Relaxed structures: Hg0.0625Zn0.3125Mg0.625S/In0.5Al0.5As0.375P0.625 on GaAs(110)

Each layer is strained to the substrate's lattice, and an alloy is one quasirandom cell.

Bulk Hg0.0625Zn0.3125Mg0.625S, strained in its (110) plane (Hg0.0625Zn0.3125Mg0.625S), relaxed in r2SCAN+rVV10:
{"group": "Pm", "cell": {"a": 7.806, "b": 7.992, "c": 11.302, "beta": 90.0}, "sites": [["Hg", "1b", 0.1251, 0.5, 0.4935], ["Mg", "1a", 0.1273, 0, 0.0028], ["Mg", "1a", 0.6214, 0, 0.4963], ["Mg", "1a", 0.6227, 0, 0.0023], ["Mg", "1b", 0.6227, 0.5, 0.0021], ["Mg", "2c", 0.3748, 0.2504, 0.749], ["Mg", "2c", 0.8747, 0.2509, 0.2486], ["Mg", "2c", 0.8767, 0.2502, 0.7478], ["S", "1a", 0.3674, 0, 0.6234], ["S", "1a", 0.3767, 0, 0.1357], ["S", "1a", 0.8737, 0, 0.1272], ["S", "1a", 0.8827, 0, 0.6193], ["S", "1b", 0.3674, 0.5, 0.1328], ["S", "1b", 0.3901, 0.5, 0.6257], ["S", "1b", 0.8567, 0.5, 0.6229], ["S", "1b", 0.8825, 0.5, 0.1235], ["S", "2c", 0.1262, 0.258, 0.8812], ["S", "2c", 0.132, 0.2331, 0.3707], ["S", "2c", 0.6181, 0.2579, 0.3743], ["S", "2c", 0.6251, 0.2487, 0.8773], ["Zn", "1a", 0.1286, 0, 0.4975], ["Zn", "1b", 0.128, 0.5, 0.0031], ["Zn", "1b", 0.6203, 0.5, 0.4937], ["Zn", "2c", 0.3757, 0.2508, 0.2502]]}

Bulk In0.5Al0.5As0.375P0.625, strained in its (110) plane (8 Al, 6 As, 8 In and 10 P atoms), relaxed in r2SCAN+rVV10:
32
Lattice="7.9917 0 0 0 11.302 0 0 0 8.2128" pbc="T T T"
P 2.099 4.333 1.032
Al 4.035 5.66 1.016
As 6.003 9.646 1.026
In 4.038 0.009 1.115
In 7.943 0.051 1.056
P 5.887 4.22 1.143
In 7.952 5.687 1.109
As 1.98 9.773 1.14
P 7.886 1.553 3.09
In 2.046 2.893 3.118
Al 5.963 2.899 3.11
As 4 7.014 3.084
Al 1.978 8.39 3.118
P 4.123 1.437 3.208
P 7.978 7.124 3.209
Al 6.001 8.425 3.153
P 5.996 4.33 5.007
As 2.088 9.894 5.01
In 7.91 0.013 5.105
P 1.998 4.442 5.121
Al 4.03 5.659 5.139
Al 7.963 5.662 5.059
P 5.891 9.77 5.123
Al 4.074 11.269 5.055
As 4.004 1.313 7.076
In 1.994 2.932 7.146
As 7.882 7.012 7.072
In 2.073 8.407 7.147
Al 5.92 8.422 7.108
P 7.984 1.439 7.179
In 5.997 2.949 7.152
P 4.116 6.904 7.177

A superlattice of the two layers (16 Al, 12 As, 2 Hg, 16 In, 20 Mg, 20 P, 32 S and 10 Zn atoms), relaxed in r2SCAN:
128
Lattice="7.9917 0 0 0 11.302 0 0 0 32.0374" pbc="T T T"
Hg 0.001 5.689 0.828
Zn 7.981 0.027 0.939
Zn 4.022 5.644 0.939
S 6.043 9.83 0.875
S 1.917 9.908 1.049
S 2.128 4.204 1.075
S 5.873 4.179 1.079
Mg 3.988 11.244 1.051
S 7.98 1.409 2.879
Zn 6.002 2.746 2.926
Zn 1.98 2.751 2.912
S 3.99 6.974 2.887
Mg 6.005 8.34 2.873
Mg 1.979 8.351 2.946
S 3.993 1.455 2.959
S 7.988 6.978 3.076
S 1.929 4.134 4.824
S 6.046 4.136 4.831
Mg 3.989 5.502 4.841
Zn 7.982 5.484 4.849
S 5.977 9.823 4.811
Mg 7.988 11.222 4.846
S 2.008 9.829 4.877
Mg 3.993 11.237 4.865
S 7.986 6.952 6.699
S 3.994 1.336 6.83
Mg 1.986 2.706 6.809
Mg 5.998 2.711 6.819
Mg 1.993 8.357 6.825
Mg 5.989 8.365 6.788
S 7.985 1.295 6.869
S 3.994 6.91 6.873
S 2.132 4.092 8.81
S 5.857 4.089 8.826
Zn 3.998 5.531 8.79
Hg 7.989 5.488 8.793
S 1.933 9.859 8.77
S 6.045 9.852 8.753
Mg 3.991 11.232 8.807
Zn 7.981 11.23 8.778
S 7.989 1.384 10.649
Zn 1.993 2.708 10.694
Zn 5.995 2.708 10.717
S 3.995 6.949 10.67
Mg 1.994 8.367 10.695
Mg 5.993 8.371 10.693
S 3.994 1.41 10.765
S 7.988 6.985 10.868
S 1.937 4.125 12.566
S 6.052 4.121 12.594
Mg 3.997 5.458 12.61
Zn 7.989 5.454 12.635
Mg 0.001 11.215 12.637
S 2.011 9.811 12.651
S 5.982 9.814 12.659
Mg 3.995 11.227 12.708
S 7.987 6.879 14.523
S 7.987 1.389 14.594
Mg 1.991 2.795 14.618
Mg 1.996 8.294 14.558
Mg 6.006 8.305 14.572
S 3.999 1.393 14.651
Mg 6 2.804 14.66
S 4.012 6.851 14.676
P 2.1 4.323 16.593
As 1.982 9.774 16.644
P 5.886 4.249 16.713
Al 4.011 5.654 16.698
As 6.015 9.723 16.705
In 4.018 0.017 16.821
In 7.973 0.062 16.789
In 7.973 5.659 16.794
P 7.893 1.668 18.728
In 2.055 3.009 18.746
Al 5.963 3.017 18.721
As 4 7.103 18.704
Al 1.984 8.502 18.698
P 4.124 1.54 18.837
P 7.985 7.218 18.808
Al 6.001 8.527 18.81
P 5.999 4.43 20.636
As 2.092 9.986 20.614
Al 4.076 0.063 20.68
In 7.916 0.108 20.74
Al 7.969 5.766 20.672
P 2.002 4.543 20.76
Al 4.032 5.764 20.768
P 5.892 9.866 20.781
As 4.006 1.411 22.696
As 7.885 7.122 22.682
P 7.985 1.537 22.815
In 1.997 3.029 22.781
In 5.998 3.048 22.777
P 4.117 7.009 22.808
In 2.075 8.517 22.763
Al 5.921 8.526 22.757
In 4.041 0.112 24.946
In 7.946 0.162 24.917
P 2.102 4.435 24.881
Al 4.036 5.762 24.854
In 7.958 5.79 24.918
As 6.009 9.75 24.886
P 5.891 4.328 24.978
As 1.982 9.876 24.977
As 4.001 7.104 26.931
Al 1.979 8.482 26.948
P 4.129 1.563 27.02
P 7.889 1.675 26.952
In 2.05 3.02 26.982
Al 5.969 3.025 26.953
P 7.982 7.21 27.026
Al 6.005 8.514 26.999
As 2.093 10.022 28.815
Al 4.08 0.098 28.858
P 5.999 4.435 28.88
Al 7.969 5.772 28.889
P 5.886 9.883 28.946
In 7.907 0.128 28.968
P 2.003 4.545 29.026
Al 4.035 5.791 29.014
As 7.88 7.198 30.844
As 4.003 1.294 30.94
In 2.001 2.89 30.942
In 5.988 2.909 30.923
In 2.096 8.528 30.936
Al 5.902 8.581 30.951
P 7.981 1.425 31.124
P 4.124 7.032 31.052
